Relaxed surfaces of HfNiBi (F-43m)

Miller indices refer to the conventional cell with roughly a = 6.2 Å. A slab's termination, or an adsorbate's site, needn't be the most stable one. Unless it was free, the lattice is the bulk crystal's, which may come from another functional.

A (111) slab (3 Bi, 3 Hf and 3 Ni atoms), relaxed in r2SCAN with the first 3 atoms held:
9
Lattice="4.3944 0 0 -2.1972 3.8057 0 0 0 23.9701" pbc="T T F"
Bi 2.197 1.269 11.088
Ni 0 0 11.985
Hf 0 2.537 12.882
Bi 0 2.537 7.368
Ni 2.197 1.269 8.492
Hf 0 0 9.192
Bi 0 0 14.654
Ni 0 2.537 15.621
Hf 2.197 1.269 16.305

A (111) slab with H added as an adsorbate (9 Bi, 1 H, 9 Hf and 9 Ni atoms), relaxed in r2SCAN with the first 18 atoms held:
28
Lattice="0 7.6114 0 -6.5916 3.8057 0 0 0 23.9701" pbc="T T F"
Bi -4.394 2.537 6.118
Bi 0 2.537 6.118
Bi -2.197 6.343 6.118
Ni -2.197 1.269 7.242
Ni -4.394 5.074 7.242
Ni 0 5.074 7.242
Hf 0 0 7.942
Hf -2.197 3.806 7.942
Hf -4.394 7.611 7.942
Bi -2.197 1.269 9.838
Bi -4.394 5.074 9.838
Bi 0 5.074 9.838
Ni 0 0 10.735
Ni -2.197 3.806 10.735
Ni -4.394 7.611 10.735
Hf -4.394 2.537 11.632
Hf 0 2.537 11.632
Hf -2.197 6.343 11.632
Bi -6.567 3.82 13.421
Bi -2.221 3.82 13.421
Bi -4.394 7.584 13.421
Ni -0.018 2.548 14.367
Ni -2.179 6.353 14.366
Ni -4.394 10.128 14.367
Hf -2.197 1.268 15.054
Hf 0 5.074 15.054
Hf -4.394 5.075 15.279
H -4.393 5.075 17.105

A (111) slab with H added as an adsorbate (9 Bi, 1 H, 9 Hf and 9 Ni atoms), relaxed in r2SCAN with the first 18 atoms held:
28
Lattice="0 7.6114 0 -6.5916 3.8057 0 0 0 23.9701" pbc="T T F"
Bi -4.394 2.537 6.118
Bi 0 2.537 6.118
Bi -2.197 6.343 6.118
Ni -2.197 1.269 7.242
Ni -4.394 5.074 7.242
Ni 0 5.074 7.242
Hf 0 0 7.942
Hf -2.197 3.806 7.942
Hf -4.394 7.611 7.942
Bi -2.197 1.269 9.838
Bi -4.394 5.074 9.838
Bi 0 5.074 9.838
Ni 0 0 10.735
Ni -2.197 3.806 10.735
Ni -4.394 7.611 10.735
Hf -4.394 2.537 11.632
Hf 0 2.537 11.632
Hf -2.197 6.343 11.632
Bi -0.061 0.035 13.326
Bi -2.122 3.886 13.521
Bi -4.426 7.506 13.521
Ni -4.295 2.48 14.209
Ni -0.005 2.482 14.382
Ni -2.152 6.374 14.382
Hf -2.174 1.255 15.085
Hf -4.685 4.723 15.322
Hf -6.433 9.307 15.322
H -5.884 3.397 16.373

A (111) slab with CO added as an adsorbate (9 Bi, 1 C, 9 Hf, 9 Ni and 1 O atoms), relaxed in r2SCAN with the first 18 atoms held:
29
Lattice="0 7.6114 0 -6.5916 3.8057 0 0 0 23.9701" pbc="T T F"
Bi -4.394 2.537 6.118
Bi 0 2.537 6.118
Bi -2.197 6.343 6.118
Ni -2.197 1.269 7.242
Ni -4.394 5.074 7.242
Ni 0 5.074 7.242
Hf 0 0 7.942
Hf -2.197 3.806 7.942
Hf -4.394 7.611 7.942
Bi -2.197 1.269 9.838
Bi -4.394 5.074 9.838
Bi 0 5.074 9.838
Ni 0 0 10.735
Ni -2.197 3.806 10.735
Ni -4.394 7.611 10.735
Hf -4.394 2.537 11.632
Hf 0 2.537 11.632
Hf -2.197 6.343 11.632
Bi -2.317 3.874 13.458
Bi -0.001 7.496 13.494
Bi -4.295 7.669 13.494
Ni -0.008 2.541 14.102
Ni -4.378 2.532 14.481
Ni -2.185 6.33 14.481
Hf -1.967 1.471 15.334
Hf -0.06 4.772 15.334
Hf -4.643 5.217 15.377
C -0.24 2.674 16.156
O -5.723 5.839 16.861

A (111) slab with CO added as an adsorbate (9 Bi, 1 C, 9 Hf, 9 Ni and 1 O atoms), relaxed in r2SCAN with the first 18 atoms held:
29
Lattice="0 7.6114 0 -6.5916 3.8057 0 0 0 23.9701" pbc="T T F"
Bi -4.394 2.537 6.118
Bi 0 2.537 6.118
Bi -2.197 6.343 6.118
Ni -2.197 1.269 7.242
Ni -4.394 5.074 7.242
Ni 0 5.074 7.242
Hf 0 0 7.942
Hf -2.197 3.806 7.942
Hf -4.394 7.611 7.942
Bi -2.197 1.269 9.838
Bi -4.394 5.074 9.838
Bi 0 5.074 9.838
Ni 0 0 10.735
Ni -2.197 3.806 10.735
Ni -4.394 7.611 10.735
Hf -4.394 2.537 11.632
Hf 0 2.537 11.632
Hf -2.197 6.343 11.632
Bi 0 0.002 13.277
Bi -2.193 3.812 13.673
Bi -4.397 7.618 13.672
Ni -4.467 2.602 14.224
Ni -6.59 6.192 14.235
Ni -2.123 6.408 14.228
Hf -6.589 9.592 15.605
Hf -1.567 0.976 15.707
Hf -5.018 4.784 15.702
C -6.587 11.238 16.746
O -6.585 4.934 17.207

A (111) slab (9 Bi, 9 Hf and 9 Ni atoms), relaxed in r2SCAN with the first 18 atoms held:
27
Lattice="0 7.6114 0 -6.5916 3.8057 0 0 0 23.9701" pbc="T T F"
Bi -4.394 2.537 6.118
Bi 0 2.537 6.118
Bi -2.197 6.343 6.118
Ni -2.197 1.269 7.242
Ni -4.394 5.074 7.242
Ni 0 5.074 7.242
Hf 0 0 7.942
Hf -2.197 3.806 7.942
Hf -4.394 7.611 7.942
Bi -2.197 1.269 9.838
Bi -4.394 5.074 9.838
Bi 0 5.074 9.838
Ni 0 0 10.735
Ni -2.197 3.806 10.735
Ni -4.394 7.611 10.735
Hf -4.394 2.537 11.632
Hf 0 2.537 11.632
Hf -2.197 6.343 11.632
Bi 0 7.61 13.256
Bi -2.196 3.802 13.644
Bi -4.395 7.608 13.644
Ni -2.102 6.393 14.243
Ni -4.489 10.198 14.242
Ni 0 2.426 14.253
Hf -5.043 4.695 15.569
Hf 0.001 5.81 15.561
Hf -1.547 8.5 15.57
